Relaxed structures from a DFT study of interstitial H next to interstitial H in SiC (P63mc); 4H polytype

They can include metastable forms, forms that only their symmetry keeps from distorting, and reference structures, such as a clean host or a free molecule. Many lattices were held, and may come from another functional. Learned potentials proposed many of the starting structures, and made any amorphous part.

A supercell with the defect (80 C, 2 H and 80 Si atoms, charge -1, net moment 1 μB), relaxed in HSE06:
162
Lattice="-6.1558 10.6622 0 7.6948 -2.6655 -10.0772 -12.3116 -5.3311 0" pbc="T T T"
Si 1.54 2.664 -10.074
Si 4.616 2.662 -10.072
Si 1.536 7.996 -10.071
C -6.147 -5.324 -8.2
C -3.076 -5.329 -8.187
C -7.695 -2.668 -8.183
C -4.613 -2.664 -8.187
C -1.535 -2.665 -8.187
C 1.54 -2.664 -8.195
C 4.616 -2.644 -8.213
C -9.232 0 -8.19
C -6.157 -0.001 -8.191
C -3.077 0.001 -8.188
C -0.006 0.004 -8.201
C 3.077 0.002 -8.194
C -10.777 2.666 -8.183
C -7.696 2.666 -8.19
C -4.618 2.663 -8.186
C -1.54 2.669 -8.189
C 1.54 2.663 -8.185
C -6.157 5.335 -8.187
C -3.097 5.317 -8.221
C 0.013 5.324 -8.2
Si -4.618 -6.22 -7.559
Si -6.154 -3.554 -7.559
Si -3.074 -3.553 -7.556
Si -7.697 -0.89 -7.559
Si -4.618 -0.887 -7.561
Si -1.538 -0.888 -7.56
Si 1.532 -0.885 -7.566
Si 4.624 -0.878 -7.569
Si -9.238 1.777 -7.559
Si -6.159 1.774 -7.561
Si -3.077 1.779 -7.558
Si -0.003 1.778 -7.559
Si -7.694 4.443 -7.559
Si -4.621 4.441 -7.562
Si 1.542 4.44 -7.559
Si -1.542 4.46 -7.559
Si -3.067 7.093 -7.575
Si 0.007 -3.55 -7.546
Si 3.076 1.771 -7.545
Si -0.02 7.103 -7.546
H -1.58 6.253 -6.733
C -7.661 -6.196 -5.696
C -9.238 -3.572 -5.654
C -3.074 -3.552 -5.662
C -6.152 -3.549 -5.663
C -10.774 -0.891 -5.662
C -7.698 -0.892 -5.663
C -4.62 -0.888 -5.664
C -1.546 -0.888 -5.664
C 1.503 -0.866 -5.693
C -9.237 1.778 -5.662
C -6.159 1.773 -5.665
C -3.081 1.775 -5.662
C -0.005 1.778 -5.663
C -10.766 4.446 -5.663
C -7.691 4.444 -5.663
C -4.622 4.435 -5.664
C -1.539 4.428 -5.651
C -6.138 7.118 -5.655
C -3.075 7.063 -5.688
C -12.325 1.787 -5.642
Si -6.15 -5.327 -5.046
Si -7.704 -2.676 -5.043
Si -4.615 -2.664 -5.042
Si -1.524 -2.666 -5.042
Si 3.077 -0.064 -5.015
Si -12.31 0.007 -5.032
Si -9.236 -0.001 -5.043
Si -6.16 -0.002 -5.044
Si -3.08 -0.002 -5.042
Si -0.005 0.003 -5.047
Si -10.779 2.668 -5.039
Si -7.696 2.667 -5.043
Si -4.62 2.663 -5.043
Si -1.537 2.657 -5.036
Si 1.546 2.657 -5.042
Si -9.229 5.333 -5.043
Si -6.15 5.344 -5.042
Si -3.083 5.318 -5.033
Si -4.56 8.038 -5.006
Si -1.604 8.042 -4.998
H -3.078 8.872 -4.399
C -7.692 -2.661 -3.151
C -4.619 -2.666 -3.152
C -9.234 -0.002 -3.151
C -6.156 0.001 -3.154
C -3.079 -0.001 -3.152
C 0.001 -0.002 -3.151
C -7.693 2.663 -3.152
C -4.617 2.664 -3.152
C -12.313 5.329 -3.151
C -9.232 5.331 -3.153
C -9.235 -5.289 -3.12
C -10.776 -2.664 -3.149
C -12.308 -0.006 -3.143
C -13.811 2.642 -3.11
C -10.764 2.666 -3.146
C -1.54 2.663 -3.147
C -6.158 5.323 -3.15
C -3.08 5.33 -3.143
C -7.702 7.996 -3.15
C -4.66 7.972 -3.112
Si -15.39 3.553 -2.593
Si -10.772 -4.436 -2.513
Si -7.695 -4.435 -2.514
Si -12.308 -1.778 -2.521
Si -9.234 -1.779 -2.522
Si -6.157 -1.775 -2.526
Si -3.08 -1.779 -2.524
Si -13.842 0.883 -2.509
Si -10.771 0.889 -2.519
Si -7.695 0.887 -2.523
Si -4.617 0.889 -2.524
Si -1.535 0.886 -2.522
Si -12.302 3.55 -2.511
Si -9.23 3.555 -2.523
Si -6.155 3.552 -2.523
Si -3.077 3.554 -2.519
Si -10.773 6.216 -2.526
Si -7.693 6.22 -2.522
Si -4.625 6.215 -2.509
Si -6.163 8.881 -2.512
C -10.777 -4.441 -0.616
C -12.307 -1.776 -0.626
C -9.232 -1.778 -0.623
C -6.157 -1.775 -0.631
C -13.85 0.882 -0.614
C -10.77 0.89 -0.622
C -7.694 0.888 -0.627
C -4.618 0.889 -0.631
C -1.537 0.89 -0.628
C -15.389 3.554 -0.642
C -12.306 3.556 -0.616
C -9.232 3.556 -0.627
C -6.155 3.554 -0.627
C -3.076 3.552 -0.624
C -13.845 6.222 -0.617
C -10.77 6.215 -0.632
C -7.692 6.219 -0.626
C -4.615 6.214 -0.614
C -9.234 8.885 -0.628
C -6.158 8.889 -0.617
Si -10.773 -2.667 0
Si -7.694 -2.666 0.001
Si -12.311 -0.001 0.001
Si -9.232 -0.001 0
Si -6.156 -0.001 -0.003
Si -3.078 0.003 -0.011
Si -16.921 2.67 -0.009
Si -13.859 2.669 -0.011
Si -10.772 2.667 0
Si -7.697 2.666 -0.007
Si -4.618 2.664 -0.002
Si -1.535 2.666 -0.007
Si -15.391 5.321 -0.01
Si -12.31 5.331 0.001
Si -9.233 5.332 -0.002
Si -10.777 7.991 -0.016
Si -7.692 7.996 -0.004
